Relaxed structures: In0.125Ga0.875As0.125Sb0.875/Al0.6875Ga0.3125Sb on GaSb(001)

Each layer is strained to the substrate's lattice, and an alloy is one quasirandom cell.

A superlattice of the two layers (Al18As3Ga27In3Sb45), relaxed in r2SCAN:
96
Lattice="8.6394 0 0 0 8.6394 0 0 0 36.8611" pbc="T T T"
Ga 0.002 4.313 0.728
In 0.096 0.01 0.816
Ga 4.229 0.012 0.845
Ga 4.319 4.309 0.751
As 2.246 0.019 2.344
Sb 2.154 4.306 2.261
Sb 6.487 4.312 2.274
Sb 6.404 0.009 2.354
Ga 2.182 6.562 3.694
Ga 2.172 2.082 3.765
Ga 6.484 2.176 3.849
Ga 6.47 6.465 3.817
Sb 4.307 2.156 5.33
Sb 0.045 6.497 5.264
Sb 4.283 6.484 5.284
Sb 0.025 2.144 5.36
Ga 4.282 4.338 6.804
Ga 0.042 4.368 6.844
Ga 4.299 8.621 6.835
Ga 0.022 8.591 6.869
Sb 6.447 4.426 8.304
Sb 6.459 8.53 8.335
Sb 2.196 4.344 8.396
Sb 2.179 8.622 8.419
Ga 2.186 2.178 9.897
In 6.461 2.161 9.914
Ga 2.263 6.468 9.976
Ga 6.348 6.476 9.984
Sb 8.638 6.414 11.376
Sb 4.218 2.144 11.548
Sb 0.105 2.233 11.476
As 4.29 6.495 11.46
Ga 4.296 4.44 12.901
Ga 0.022 4.357 12.995
Ga 4.217 8.523 12.988
In 0.112 8.608 13.076
Sb 6.454 4.345 14.455
Sb 2.189 4.367 14.495
Sb 6.372 8.612 14.532
As 2.283 8.591 14.564
Ga 2.22 2.073 15.908
Ga 6.432 2.173 15.985
Ga 6.459 6.464 16.042
Ga 2.193 6.565 16.001
Sb 0.023 2.137 17.432
Sb 4.304 2.154 17.541
Sb 0.016 6.501 17.512
Sb 4.314 6.48 17.574
Al 0.029 4.299 19.005
Ga 4.326 0.005 19.079
Al 8.638 0.02 19.053
Al 4.296 4.31 19.092
Sb 2.164 0.007 20.609
Sb 6.48 0.011 20.613
Sb 2.139 4.31 20.624
Sb 6.504 4.307 20.574
Al 6.485 6.467 22.135
Al 2.161 2.156 22.174
Al 6.482 2.171 22.16
Al 2.157 6.481 22.157
Sb 4.325 2.17 23.718
Sb 8.638 2.158 23.716
Sb 4.328 6.467 23.697
Sb 8.633 6.479 23.701
Al -0.001 4.325 25.257
Ga 4.323 4.325 25.26
Al 4.324 8.631 25.251
Al 8.636 8.633 25.256
Sb 2.169 4.327 26.797
Sb 6.471 4.321 26.804
Sb 2.159 8.629 26.795
Sb 6.48 8.637 26.802
Al 2.158 2.156 28.337
Ga 6.473 2.156 28.334
Ga 2.161 6.479 28.338
Ga 6.476 6.484 28.334
Sb 4.327 2.147 29.873
Sb 8.625 2.166 29.877
Sb 4.322 6.491 29.865
Sb 8.635 6.474 29.871
Al 4.335 4.321 31.396
Al 8.621 4.322 31.436
Ga 4.321 8.635 31.413
Al 8.634 8.638 31.417
Sb 2.182 4.322 32.934
Sb 6.452 4.326 32.993
Sb 2.168 8.638 32.96
Sb 6.467 8.633 32.967
Al 6.447 2.147 34.527
Al 2.184 2.175 34.492
Al 2.183 6.465 34.501
Al 6.447 6.493 34.546
Sb 0.011 2.226 35.997
Sb 0.014 6.417 36.016
Sb 4.298 2.137 36.105
Sb 4.294 6.503 36.124
